Relaxed point defects in Ca2Ga2Se5 (P-3m1)

Each is one defect in a periodic cell, named by the atoms that it adds and removes. Nearby atoms may have rearranged, and its site needn't be the most stable one. Unless it was free, the lattice is the bulk crystal's, which may come from another functional.

One Se vacancy (Ca14Ga14Se34, charge +2), relaxed in r2SCAN+rVV10:
62
Lattice="8.0301 6.9542 0 -2.0075 10.4314 0 0 0 16.6501" pbc="T T T"
Se 0.005 0.01 0.001
Se 1.999 3.473 0.003
Se 3.98 6.934 0.032
Se 0.005 6.995 0.033
Se 2.043 10.407 0.028
Se 6.033 10.42 0
Ca 0.002 2.318 1.822
Ca 1.983 5.792 1.832
Ca 6.02 5.785 1.801
Ca 0.013 9.297 1.83
Ca 4.031 9.251 1.829
Ca 2.02 12.75 1.798
Ca 6.018 12.757 1.799
Se 4.013 4.637 3.428
Se 4.016 11.586 3.43
Se 6.029 15.07 3.428
Se -0.022 4.614 3.491
Se 2.01 8.115 3.454
Se 6.054 8.106 3.49
Se -0.006 11.622 3.492
Ga 4.014 4.609 5.721
Ga 2.016 8.101 5.749
Ga 4.036 11.581 5.722
Ga 6.02 15.068 5.721
Ga 0.009 4.757 5.781
Ga 5.9 8.031 5.779
Ga 0.125 11.502 5.779
Se -0.009 2.309 6.796
Se 6.003 5.75 6.78
Se 2.037 5.803 6.785
Se -0.005 9.226 6.79
Se 3.983 9.285 6.787
Se 2.038 12.747 6.778
Se 5.998 12.771 6.774
Ga -0.008 2.327 9.413
Se 0.005 4.771 9.805
Se 5.915 8.054 9.806
Se 0.109 11.523 9.811
Se 4.037 4.651 9.903
Se 2.014 8.121 9.94
Se 3.998 11.61 9.904
Se 6.021 15.047 9.901
Ga 2.05 5.805 10.932
Ga 6.054 5.78 10.929
Ga -0.036 9.24 10.932
Ga 3.993 9.325 10.932
Ga 5.978 12.735 10.929
Ga 1.993 12.802 10.927
Se 1.939 5.7 13.23
Se 6.073 5.883 13.229
Se 4.127 9.251 13.231
Se -0.038 9.373 13.232
Se 1.912 12.745 13.228
Se 6.082 12.657 13.228
Ca 2.01 8.109 14.844
Ca 4.033 4.642 14.877
Ca 4.002 11.597 14.875
Ca 6.024 15.046 14.875
Ca -0.001 4.717 15.034
Ca 5.954 8.065 15.031
Ca 0.073 11.552 15.03
Se 4.018 13.907 16.644

One Se vacancy (Ca14Ga14Se34, charge -2), loosely relaxed in r2SCAN+rVV10:
62
Lattice="8.0301 6.9542 0 -2.0075 10.4314 0 0 0 16.6501" pbc="T T T"
Se 0.038 6.921 0.016
Ca 0.074 2.291 1.803
Ca 6.064 5.765 1.768
Ca 4.017 9.25 1.787
Ca 0.032 9.274 1.826
Ca 2.042 12.743 1.825
Ca 6.08 12.684 1.842
Ca 2.029 5.745 1.858
Se 4.096 4.654 3.428
Se 2.03 8.081 3.412
Se 6.039 8.087 3.354
Se 4.047 11.547 3.425
Se 0.079 11.568 3.412
Se 6.041 15.031 3.389
Se 0.05 4.558 3.542
Ga 7.304 10.548 5.561
Ga 1.611 1.768 5.729
Ga 5.816 8.45 5.667
Ga 6.062 15.1 5.729
Ga 4.052 4.877 5.777
Ga 1.851 8.075 5.76
Ga 3.873 11.762 5.758
Se 6.114 6.087 6.654
Se -0.069 9.3 6.691
Se 3.761 9.402 6.704
Se 5.939 12.731 6.664
Se 2.02 13.002 6.72
Se 2.095 5.883 6.752
Se 0.033 4.621 9.887
Se 4.062 4.641 9.895
Se 2.033 8.116 9.895
Se 6.069 8.13 9.905
Se 0.028 11.594 9.887
Se 4.041 11.58 9.907
Se 6.051 15.06 9.889
Ga 0.033 2.328 10.946
Ga 2.04 5.799 10.911
Ga 6.055 5.797 10.926
Ga 0.021 9.274 10.919
Ga 4.029 9.27 10.931
Ga 6.042 12.749 10.917
Ga 2.027 12.759 10.921
Se 0.037 2.297 13.248
Se 2.045 5.764 13.221
Se 6.074 5.77 13.233
Se 0.032 9.249 13.228
Se 4.046 9.239 13.236
Se 2.05 12.722 13.228
Se 6.065 12.72 13.224
Ca 0.039 4.617 14.913
Ca 4.059 4.609 14.897
Ca 2.032 8.082 14.905
Ca 6.052 8.085 14.908
Ca 0.042 11.57 14.9
Ca 4.056 11.561 14.902
Ca 6.069 15.033 14.908
Se 2.055 3.467 16.632
Se 4.032 6.92 16.638
Se -1.968 10.407 16.622
Se 2.039 10.413 16.624
Se 6.058 10.401 16.638
Se 4.064 13.873 16.639

One Se vacancy (Ca14Ga14Se34, charge +1, atomic moments summing to 0.7 μB), relaxed in r2SCAN+rVV10:
62
Lattice="8.0301 6.9542 0 -2.0075 10.4314 0 0 0 16.6501" pbc="T T T"
Se 1.998 3.469 0.004
Se 3.981 6.938 0.036
Se 0.007 6.994 0.038
Se 2.041 10.408 0.033
Se 4.019 13.906 0.005
Ca 0.001 2.317 1.81
Ca 1.992 5.796 1.818
Ca 6.02 5.783 1.788
Ca 0.01 9.292 1.816
Ca 4.026 9.257 1.815
Ca 2.024 12.75 1.788
Ca 6.016 12.759 1.786
Se -0.021 4.631 3.45
Se 4.015 4.636 3.42
Se 2.008 8.117 3.444
Se 4.018 11.588 3.423
Se 6.026 15.071 3.419
Se 6.039 8.101 3.455
Se 0.005 11.614 3.458
Ga 4.022 4.619 5.72
Ga 0.009 4.721 5.748
Ga 2.016 8.104 5.744
Ga 4.029 11.581 5.722
Ga 6.027 15.068 5.719
Ga 5.949 8.059 5.754
Ga 0.09 11.525 5.756
Se 0 2.319 6.735
Se 2.03 5.799 6.766
Se 6.013 5.767 6.763
Se -0.004 9.239 6.779
Se 3.996 9.28 6.77
Se 2.026 12.751 6.764
Se 6.003 12.765 6.754
Ga -0.018 2.309 9.527
Se 0.021 4.901 9.807
Se 5.768 7.992 9.825
Se 0.231 11.465 9.839
Se 4.007 4.59 9.946
Se 4.083 11.603 9.945
Se 5.983 15.104 9.948
Se 1.974 8.108 9.971
Ga 2.019 5.803 10.939
Ga 5.969 5.792 10.935
Ga -0.024 9.259 10.936
Ga 3.965 9.283 10.935
Ga 2.051 12.727 10.938
Ga 6.042 12.782 10.933
Se 6.086 12.665 13.248
Se 1.957 5.7 13.253
Se 6.064 5.87 13.25
Se 4.107 9.262 13.252
Se -0.045 9.363 13.253
Se 1.933 12.745 13.254
Ca 2.006 8.111 14.841
Ca 4.038 4.639 14.883
Ca 4.006 11.6 14.876
Ca 6.022 15.045 14.876
Ca 0.004 4.727 15.028
Ca 5.942 8.063 15.016
Ca 0.083 11.549 15.019
Se 0.002 0.015 16.645
Se 6.037 10.419 16.646

One Se vacancy (Ca14Ga14Se34, charge -1, atomic moments summing to 0.6 μB), relaxed in r2SCAN+rVV10:
62
Lattice="8.0301 6.9542 0 -2.0075 10.4314 0 0 0 16.6501" pbc="T T T"
Se 2.101 3.438 0.033
Se 2.074 10.408 0.009
Se 6.087 10.394 0.006
Se 4.098 13.843 0.007
Ca 6.072 5.74 1.729
Ca 0.09 2.281 1.809
Ca 2.074 5.765 1.806
Ca 0.05 9.245 1.781
Ca 4.064 9.221 1.765
Ca 2.142 12.704 1.833
Ca 6.167 12.689 1.792
Se 6.056 8.023 3.326
Se 4.108 4.599 3.423
Se 2.058 8.102 3.402
Se 0.14 11.537 3.428
Se 6.06 15.024 3.37
Se 0.163 4.583 3.53
Se 4.265 11.474 3.622
Ga 6.536 11.032 5.075
Ga 5.838 8.633 5.596
Ga 4.012 4.957 5.736
Ga 1.893 8.051 5.733
Ga 5.909 15.204 5.681
Ga -0.144 11.643 5.768
Ga 3.699 11.751 5.946
Se 6.064 6.154 6.64
Se -0.089 9.218 6.707
Se 5.79 12.864 6.696
Se 2.108 5.927 6.781
Se 3.702 9.398 6.778
Se 1.833 13.006 6.757
Se 0.027 4.625 9.892
Se 4.062 4.647 9.916
Se 2.024 8.12 9.919
Se 6.064 8.134 9.907
Se 0.022 11.595 9.911
Se 4.043 11.593 9.925
Se 6.05 15.065 9.903
Ga 2.026 5.799 10.922
Ga 6.055 5.808 10.934
Ga 0.017 9.278 10.94
Ga 4.028 9.275 10.932
Ga 2.023 12.767 10.933
Ga 6.047 12.758 10.934
Ga 0.02 2.335 10.955
Se 2.069 5.754 13.23
Se 6.082 5.759 13.241
Se 4.07 9.234 13.237
Se 0.047 9.25 13.245
Se 2.067 12.707 13.239
Se 6.095 12.708 13.24
Se 0.061 2.286 13.257
Ca 0.076 4.598 14.915
Ca 4.077 4.59 14.898
Ca 2.059 8.082 14.886
Ca 6.075 8.078 14.897
Ca 4.083 11.548 14.894
Ca 0.065 11.564 14.913
Ca 6.084 15.028 14.897
Se 0.072 6.923 16.647
Se 4.054 6.915 16.626
Se -1.949 10.403 16.633

One Ca vacancy (Ca13Ga14Se35, charge -2), relaxed in r2SCAN+rVV10:
62
Lattice="8.0301 6.9542 0 -2.0075 10.4314 0 0 0 16.6501" pbc="T T T"
Se 0.001 6.971 0.017
Se 4.005 6.954 0.017
Se 2.014 10.429 0.016
Se 4.015 13.914 0.042
Ca 1.954 5.726 1.778
Ca 6.085 5.885 1.772
Ca 4.104 9.271 1.776
Ca -0.042 9.361 1.776
Ca 6.059 12.661 1.77
Ca 1.903 12.771 1.773
Se -0.004 4.426 3.345
Se 6.207 8.234 3.346
Se -0.196 11.707 3.344
Se 4.062 4.689 3.398
Se 2.004 8.121 3.368
Se 3.95 11.615 3.397
Se 6.033 15.011 3.397
Ga 0.004 4.62 5.599
Ga 6.039 8.115 5.599
Ga -0.009 11.597 5.596
Ga 4.036 4.635 5.696
Ga 2.011 8.109 5.668
Ga 4.013 11.592 5.694
Ga 6.029 15.053 5.695
Se -0.007 2.321 6.738
Se 2.007 5.8 6.695
Se 6.027 5.8 6.716
Se -0.003 9.267 6.698
Se 4 9.273 6.698
Se 6.016 12.745 6.713
Se 1.997 12.753 6.709
Se 0.007 4.645 9.916
Se 4.017 4.637 9.921
Se 2.013 8.118 9.924
Se 6.021 8.115 9.916
Se 0.006 11.591 9.914
Se 4.024 11.595 9.925
Se 6.032 15.077 9.919
Ga -0.01 2.329 10.949
Ga 2.001 5.804 10.963
Ga 6.013 5.798 10.957
Ga 0.001 9.286 10.965
Ga 4.01 9.278 10.965
Ga 1.999 12.753 10.959
Ga 6.024 12.766 10.959
Se 0.002 2.321 13.238
Se 6.025 5.808 13.249
Se 1.999 12.747 13.25
Se 2.002 5.793 13.253
Se 0.004 9.283 13.257
Se 4.023 9.271 13.257
Se 6.033 12.744 13.25
Ca 4.022 4.636 14.937
Ca 2.009 8.115 14.931
Ca 4.014 11.601 14.939
Ca 6.017 15.067 14.936
Ca -0.001 4.615 14.963
Ca 6.044 8.128 14.96
Ca -0.021 11.609 14.962
Se 2.023 3.497 16.602
Se -2.004 10.419 16.601
Se 6.004 10.441 16.602

One Ca vacancy (Ca13Ga14Se35, charge -1, atomic moments summing to 0.6 μB), relaxed in r2SCAN+rVV10:
62
Lattice="8.0301 6.9542 0 -2.0075 10.4314 0 0 0 16.6501" pbc="T T T"
Se 4.005 6.945 0.037
Se -0.001 6.963 0.036
Se 2.016 10.434 0.012
Se 4.015 13.925 0.039
Ca 1.948 5.695 1.749
Ca 6.108 5.888 1.745
Ca 4.073 9.281 1.75
Ca 6.019 12.669 1.739
Ca -0.025 9.367 1.758
Ca 1.916 12.779 1.75
Se -0.216 11.743 3.347
Se -0.072 4.338 3.373
Se 4.07 4.72 3.395
Se 1.996 8.078 3.367
Se 6.246 8.315 3.372
Se 3.935 11.607 3.402
Se 6.054 15.015 3.399
Ga 0.012 11.594 5.606
Ga -0.009 4.595 5.663
Ga 4.027 4.64 5.699
Ga 2.007 8.111 5.674
Ga 6.051 8.147 5.659
Ga 4.009 11.59 5.701
Ga 6.034 15.062 5.703
Se 1.987 5.796 6.692
Se 6.021 5.821 6.699
Se 0.002 9.278 6.702
Se 3.996 9.269 6.709
Se 6.012 12.749 6.713
Se 1.999 12.762 6.709
Se 0.006 2.319 6.768
Se 0.009 4.645 9.919
Se 4.017 4.637 9.922
Se 2.014 8.116 9.921
Se 6.021 8.116 9.918
Se 0.007 11.591 9.916
Se 4.028 11.592 9.926
Se 6.03 15.078 9.922
Ga -0.009 2.329 10.946
Ga 2.002 5.806 10.961
Ga 6.012 5.801 10.954
Ga 0.003 9.285 10.959
Ga 4.008 9.277 10.963
Ga 2.002 12.752 10.952
Ga 6.026 12.766 10.956
Se 0.002 2.318 13.238
Se 6.026 5.805 13.249
Se 2.009 12.743 13.246
Se 6.038 12.746 13.25
Se 2 5.789 13.255
Se 0.01 9.278 13.254
Se 4.026 9.265 13.259
Ca -0.003 4.61 14.948
Ca 4.019 4.632 14.915
Ca 2.011 8.11 14.919
Ca 6.047 8.122 14.946
Ca -0.014 11.605 14.935
Ca 4.024 11.596 14.921
Ca 6.024 15.07 14.918
Se 2.018 3.486 16.603
Se -1.993 10.426 16.607
Se 6.008 10.431 16.621

One Ga vacancy (Ca14Ga13Se35, charge -2, atomic moments summing to 0.6 μB), relaxed in r2SCAN+rVV10:
62
Lattice="8.0301 6.9542 0 -2.0075 10.4314 0 0 0 16.6501" pbc="T T T"
Se 0 0.009 0.018
Se 2.015 3.487 0.023
Se -0.006 6.939 0.01
Se 4.02 6.971 0.008
Se 1.997 10.423 0.008
Se 4.015 13.913 0.014
Se 6.005 10.441 0.051
Ca -0.003 9.275 1.75
Ca 0.002 2.323 1.78
Ca 2.005 5.802 1.755
Ca 6.018 5.808 1.754
Ca 4.002 9.273 1.765
Ca 2.003 12.744 1.752
Ca 6.023 12.759 1.767
Se 0.001 4.647 3.441
Se 4.013 4.638 3.408
Se 1.997 8.116 3.424
Se 6.012 8.121 3.439
Se 0.002 11.587 3.438
Se 4.011 11.598 3.415
Se 6.016 15.078 3.412
Ga 4.027 4.633 5.717
Ga 2.013 8.106 5.734
Ga 4.016 11.586 5.723
Ga 6.029 15.058 5.721
Ga 0.003 4.621 5.755
Ga 6.024 8.104 5.752
Ga 0.002 11.587 5.753
Se 6.008 12.75 6.749
Se 2.007 12.759 6.749
Se -0.008 2.312 6.788
Se 2.016 5.792 6.752
Se 6.022 5.782 6.754
Se -0.009 9.258 6.756
Se 4.001 9.28 6.755
Se 5.873 8.016 9.85
Se 0.008 4.771 9.887
Se 0.194 11.491 9.859
Se 3.988 4.548 9.986
Se 2.008 8.104 9.982
Se 4.137 11.579 9.991
Se 5.987 15.134 9.984
Ga 1.924 5.775 10.885
Ga 5.926 5.871 10.885
Ga 4.077 9.196 10.904
Ga 0.027 9.345 10.895
Ga 2.012 12.627 10.906
Ga 6.148 12.785 10.913
Se 0.023 2.291 13.073
Se 1.968 5.722 13.24
Se 6.048 5.868 13.24
Se -0.005 9.283 13.241
Se 3.99 9.257 13.25
Se 2.038 12.773 13.246
Se 6.03 12.751 13.26
Ca -0.018 11.627 14.826
Ca -0.034 4.558 14.866
Ca 4.032 4.661 14.856
Ca 1.99 8.091 14.85
Ca 6.056 8.19 14.856
Ca 4.006 11.585 14.857
Ca 6.024 15.073 14.857

One interstitial Se atom (Ca14Ga14Se36, charge -2), loosely relaxed in r2SCAN+rVV10:
64
Lattice="8.0301 6.9542 0 -2.0075 10.4314 0 0 0 16.6501" pbc="T T T"
Ca 1.997 5.803 1.73
Ca -0.002 2.322 1.832
Ca 6.002 5.798 1.822
Ca -0.018 9.262 1.82
Ca 4.066 9.273 1.777
Ca 1.979 12.7 1.772
Ca 5.973 12.781 1.757
Se 3.94 4.578 3.34
Se -0.041 4.73 3.327
Se 2.07 8.115 3.345
Se 6.043 8.115 3.447
Se -0.009 11.559 3.433
Se 4.007 11.589 3.402
Se 5.988 15.066 3.44
Ga 3.66 4.356 5.649
Ga -0.121 5.103 5.636
Ga 2.478 8.098 5.638
Ga 6.563 8.532 5.72
Ga 0.15 11.039 5.718
Ga 4.016 11.601 5.739
Ga 5.33 15.245 5.682
Se 1.978 5.907 6.595
Se 1.873 12.548 6.647
Se 0.117 3.057 6.739
Se 4.379 9.298 6.665
Se -1.981 10.369 6.729
Se 5.853 13.023 6.665
Se 5.346 5.432 6.821
Se 0.827 9.11 6.934
Se -0.001 4.645 9.936
Se 3.978 4.597 9.943
Se 6.027 8.089 9.87
Se -0.005 11.564 9.883
Se 4.014 11.57 9.904
Se 6.025 15.049 9.884
Se 2.047 8.055 9.951
Ga -0.014 2.3 10.905
Ga 6.01 5.775 10.901
Ga 0.004 9.25 10.907
Ga 4.03 9.252 10.931
Ga 1.983 12.716 10.93
Ga 6.008 12.747 10.932
Ga 1.996 5.767 10.99
Se 0.002 2.312 13.216
Se 6.003 5.782 13.212
Se -0.005 9.25 13.217
Se 4.024 9.265 13.238
Se 1.998 12.723 13.238
Se 6.007 12.744 13.239
Se 1.999 5.778 13.289
Ca -0.017 4.625 14.898
Ca 4.008 4.615 14.896
Ca 2.006 8.11 14.894
Ca 6.031 8.102 14.882
Ca -0.013 11.567 14.889
Ca 4.007 11.579 14.898
Ca 6.004 15.069 14.885
Se 1.985 3.451 16.625
Se 4.03 6.95 16.618
Se 8.02 6.948 16.643
Se -0.022 6.971 16.619
Se 2.001 10.407 16.63
Se 6.027 10.429 16.626
Se 3.988 13.908 16.625

One interstitial Se atom (Ca14Ga14Se36, charge -1, atomic moments summing to 0.7 μB), relaxed in r2SCAN+rVV10:
64
Lattice="8.0301 6.9542 0 -2.0075 10.4314 0 0 0 16.6501" pbc="T T T"
Se 1.99 10.398 -0.001
Ca 1.967 5.799 1.698
Ca 1.969 12.714 1.748
Ca 5.961 12.744 1.732
Ca -0.018 2.302 1.807
Ca 6 5.797 1.767
Ca 4.044 9.241 1.794
Ca -0.032 9.266 1.795
Se 3.938 4.617 3.302
Se -0.047 4.69 3.33
Se 2.007 8.094 3.361
Se -0.006 11.567 3.431
Se 3.979 11.577 3.399
Se 5.975 15.033 3.402
Se 6.051 8.072 3.457
Ga 3.743 4.618 5.595
Ga -0.097 4.888 5.63
Ga 2.308 8.142 5.641
Ga 3.992 11.593 5.714
Ga 5.507 15.103 5.661
Ga 6.368 8.112 5.795
Ga 0.032 11.64 5.751
Se 1.902 5.918 6.649
Se 0.115 2.752 6.701
Se 5.534 5.732 6.695
Se 4.273 9.286 6.679
Se 1.997 12.859 6.664
Se 5.893 12.89 6.688
Se -1.568 10.02 6.855
Se 1.068 9.599 7.035
Se -0.012 4.627 9.92
Se 3.994 4.604 9.925
Se 6.031 8.085 9.881
Se -0.012 11.573 9.912
Se 4.001 11.564 9.899
Se 6.015 15.019 9.904
Se 2.03 8.046 9.955
Ga -0.02 2.306 10.924
Ga 6.009 5.772 10.913
Ga -0.009 9.244 10.915
Ga 4.02 9.248 10.926
Ga 1.986 12.724 10.932
Ga 5.995 12.724 10.943
Ga 1.99 5.756 10.972
Se -0.011 2.298 13.229
Se 5.992 5.78 13.217
Se -0.02 9.248 13.219
Se 4.007 9.253 13.229
Se 1.992 12.721 13.235
Se 5.99 12.728 13.245
Se 1.979 5.768 13.269
Ca -0.034 4.614 14.894
Ca 3.99 4.612 14.885
Ca 1.989 8.103 14.885
Ca 6.012 8.095 14.881
Ca -0.015 11.562 14.887
Ca 3.989 11.563 14.897
Ca 5.991 15.062 14.875
Se 1.97 3.449 16.626
Se 4.006 6.945 16.62
Se 8.016 6.944 16.641
Se -0.044 6.962 16.622
Se 6.006 10.407 16.64
Se 3.977 13.9 16.621

One interstitial Ga atom (Ca14Ga15Se35, charge +3), relaxed in r2SCAN+rVV10:
64
Lattice="8.0301 6.9542 0 -2.0075 10.4314 0 0 0 16.6501" pbc="T T T"
Se 8.028 6.952 0.56
Ca 0.002 2.678 1.72
Ca 5.704 5.618 1.721
Ca 0.311 9.091 1.72
Ca 4.057 9.309 1.658
Ca 2.006 12.696 1.661
Ca 5.968 12.774 1.665
Ca 2.002 5.8 1.773
Ga 8.024 6.953 3.107
Se 4.008 11.593 3.411
Se 3.869 4.462 3.489
Se -0.087 4.84 3.491
Se 2.231 8.09 3.493
Se 6.015 8.101 3.533
Se -0.017 11.587 3.535
Se 6.037 15.075 3.535
Ga 4.017 11.584 5.722
Ga 3.98 4.605 5.791
Ga 0.008 4.667 5.793
Ga 2.049 8.083 5.794
Ga 6.013 8.115 5.946
Ga 0.015 11.586 5.949
Ga 6.022 15.052 5.947
Se -0.002 2.34 6.823
Se 2.004 5.791 6.82
Se 5.987 5.781 6.82
Se 0.016 9.252 6.827
Se 4.011 9.297 6.815
Se 2.023 12.729 6.818
Se 5.993 12.737 6.81
Se 0.004 4.627 9.903
Se 4.038 4.647 9.913
Se 1.993 8.128 9.907
Se 6.027 8.116 9.923
Se -0.009 11.6 9.923
Se 4.023 11.597 9.902
Se 6.032 15.083 9.923
Ga -0.015 2.329 10.943
Ga 2.003 5.805 10.893
Ga 6.027 5.81 10.943
Ga -0.011 9.294 10.945
Ga 3.999 9.285 10.908
Ga 2.004 12.758 10.906
Ga 6.024 12.759 10.906
Se 2.007 5.794 13.194
Se 4.02 9.251 13.212
Se 1.988 12.752 13.21
Se 6.035 12.768 13.21
Se -0.01 2.282 13.26
Se 6.059 5.809 13.259
Se -0.034 9.298 13.261
Ca 0.014 4.638 14.795
Ca 4.006 4.651 14.793
Ca 1.996 8.1 14.793
Ca 4.015 11.59 14.763
Ca 5.988 8.125 14.857
Ca 0.026 11.617 14.854
Ca 6.025 15.033 14.86
Se 2.028 3.499 16.64
Se -0.001 6.926 16.642
Se 3.983 6.967 16.641
Se 2.03 10.42 16.606
Se 6.022 10.462 16.608
Se 3.985 13.893 16.609

One interstitial Ga atom (Ca14Ga15Se35, charge +1), relaxed in r2SCAN+rVV10:
64
Lattice="8.0301 6.9542 0 -2.0075 10.4314 0 0 0 16.6501" pbc="T T T"
Se 2.007 3.458 0.004
Se 6.021 17.362 0.052
Ca -0.004 2.35 1.7
Ca 5.974 5.712 1.691
Ca 0.048 9.19 1.69
Ca 4.002 9.256 1.698
Ca 2.02 12.728 1.7
Ca 6.013 12.685 1.655
Ca 2 5.776 1.778
Se -0.045 4.622 3.409
Se 3.999 4.572 3.423
Se 2.052 8.114 3.432
Se 4.01 11.565 3.394
Se 6.033 14.967 3.374
Se 6.015 8.059 3.512
Se -0.01 11.54 3.518
Ga 6.015 17.311 4.275
Ga -0.043 4.747 5.72
Ga 3.949 4.691 5.73
Ga 2.068 8.161 5.743
Ga 4.064 11.705 5.703
Ga 6.021 15.418 5.846
Ga 5.976 8.164 5.94
Ga 0.085 11.631 5.942
Se 1.964 5.839 6.744
Se 6.006 12.916 6.708
Se 0.003 2.399 6.783
Se 4.002 9.39 6.777
Se 2.065 12.832 6.779
Se 5.799 5.851 6.888
Se 0.195 9.316 6.893
Se 0.002 4.634 9.903
Se 4.011 4.624 9.922
Se 2.016 8.104 9.919
Se 6.027 8.111 9.911
Se 0 11.593 9.908
Se 4.017 11.591 9.915
Se 6.028 15.072 9.904
Ga -0.011 2.327 10.926
Ga 1.998 5.793 10.927
Ga 6.012 5.792 10.924
Ga -0.001 9.278 10.926
Ga 4.009 9.276 10.924
Ga 1.996 12.749 10.933
Ga 6.018 12.754 10.92
Se -0.009 2.282 13.228
Se 2.004 5.767 13.226
Se 6.023 5.755 13.226
Se 4.027 9.233 13.223
Se 0.002 9.257 13.228
Se 1.99 12.717 13.232
Se 6.028 12.734 13.221
Ca 0.001 4.604 14.841
Ca 4.005 4.61 14.847
Ca 2.01 8.085 14.844
Ca 4.014 11.559 14.819
Ca 6.021 8.064 14.856
Ca -0.013 11.568 14.866
Ca 6.03 15.046 14.855
Se 0.01 6.912 16.62
Se 4.004 6.927 16.648
Se 2.01 10.411 16.633
Se 6.014 10.383 16.617
Se 4.004 13.868 16.607

One interstitial Ga atom (Ca14Ga15Se35, charge +2, atomic moments summing to 0.6 μB), relaxed in r2SCAN+rVV10:
64
Lattice="8.0301 6.9542 0 -2.0075 10.4314 0 0 0 16.6501" pbc="T T T"
Se 6.021 17.378 0.102
Ca -0.002 2.411 1.669
Ca 5.936 5.74 1.668
Ca 0.084 9.216 1.667
Ca 3.993 9.287 1.661
Ca 2.033 12.748 1.664
Ca 6.008 12.716 1.66
Ca 2.005 5.791 1.768
Se 4.004 4.575 3.429
Se -0.053 4.669 3.426
Se 2.062 8.134 3.431
Se 4.011 11.584 3.405
Se 6.005 8.111 3.522
Se -0.001 11.597 3.521
Se 6.035 15.052 3.513
Ga 6.018 17.379 4.127
Ga 0.008 4.677 5.73
Ga 3.984 4.656 5.732
Ga 2.023 8.111 5.735
Ga 4.016 11.615 5.712
Ga 5.983 8.165 5.946
Ga 0.046 11.636 5.945
Ga 6.019 15.064 5.94
Se 0 2.383 6.825
Se 1.995 5.813 6.764
Se 5.961 5.805 6.826
Se 0.035 9.271 6.83
Se 3.961 9.325 6.801
Se 6.005 12.731 6.795
Se 2.054 12.793 6.805
Se 0.005 4.635 9.913
Se 4.023 4.634 9.908
Se 2.01 8.117 9.912
Se 6.026 8.111 9.91
Se 0.005 11.596 9.906
Se 4.019 11.591 9.915
Se 6.031 15.071 9.91
Ga -0.009 2.325 10.925
Ga 2.006 5.801 10.913
Ga 6.016 5.795 10.926
Ga -0.002 9.285 10.925
Ga 4.008 9.278 10.923
Ga 2.002 12.756 10.925
Ga 6.018 12.756 10.922
Se -0.014 2.299 13.227
Se 2.006 5.782 13.213
Se 6.033 5.773 13.228
Se 4.027 9.242 13.223
Se 0 9.273 13.228
Se 1.985 12.732 13.224
Se 6.032 12.756 13.222
Ca 0.004 4.625 14.829
Ca 4.009 4.627 14.827
Ca 2.005 8.096 14.828
Ca 4.015 11.578 14.797
Ca 6.023 8.084 14.854
Ca -0.019 11.585 14.854
Ca 6.035 15.065 14.854
Se 2.016 3.48 16.647
Se 0.003 6.932 16.645
Se 3.997 6.947 16.645
Se 2.009 10.433 16.619
Se 6.011 10.42 16.62
Se 4.017 13.893 16.617

Se in place of one Ca atom (Ca13Ga14Se36, charge -2), loosely relaxed in r2SCAN+rVV10:
63
Lattice="8.0301 6.9542 0 -2.0075 10.4314 0 0 0 16.6501" pbc="T T T"
Se 0.004 6.935 0.031
Se 3.996 6.898 0.024
Se 4.058 13.88 0.002
Ca -0.105 9.432 1.694
Ca 2.062 12.741 1.73
Ca 1.937 5.557 1.781
Ca 6.082 5.847 1.76
Ca 4.109 9.207 1.792
Ca 6.109 12.621 1.801
Se 1.366 2.184 1.893
Se 1.942 8.046 3.318
Se 4.081 4.636 3.426
Se 6.271 8.202 3.375
Se 4.025 11.56 3.428
Se 6.048 15.005 3.405
Se 0.006 4.418 3.557
Se 0.222 11.373 3.768
Ga 1.915 8.171 5.627
Ga 5.931 8.183 5.62
Ga 3.944 4.707 5.724
Ga 3.888 11.662 5.725
Ga 5.928 15.15 5.707
Ga -0.116 4.841 5.769
Ga -0.222 11.74 6.005
Se 5.939 5.885 6.727
Se 3.881 9.329 6.682
Se 1.98 5.917 6.773
Se -0.092 9.245 6.795
Se 1.944 12.868 6.834
Se 5.824 12.87 6.785
Se -0.227 2.438 6.891
Se 3.981 4.645 9.894
Se -0.021 4.666 9.887
Se 1.984 8.143 9.884
Se 5.966 8.131 9.88
Se -0.031 11.601 9.906
Se 3.985 11.578 9.879
Se 6.001 15.086 9.878
Ga -0.063 2.341 10.918
Ga 1.976 5.838 10.931
Ga 5.977 5.809 10.895
Ga -0.03 9.284 10.93
Ga 3.971 9.279 10.943
Ga 1.982 12.759 10.928
Ga 5.976 12.769 10.878
Se -0.013 2.303 13.202
Se 2.013 5.757 13.217
Se 6.118 5.837 13.176
Se 0.032 9.23 13.22
Se 3.988 9.233 13.235
Se 1.995 12.716 13.215
Se 5.963 12.692 13.169
Ca 4.141 4.657 14.812
Ca -0.066 4.63 14.863
Ca 2.009 8.054 14.934
Ca 6.011 8.118 14.925
Ca -0.038 11.552 14.91
Ca 3.999 11.556 14.921
Ca 6.044 14.975 14.853
Se 2.074 3.579 16.29
Se 5.946 17.24 16.444
Se 2.029 10.387 16.637
Se 6.013 10.416 16.603
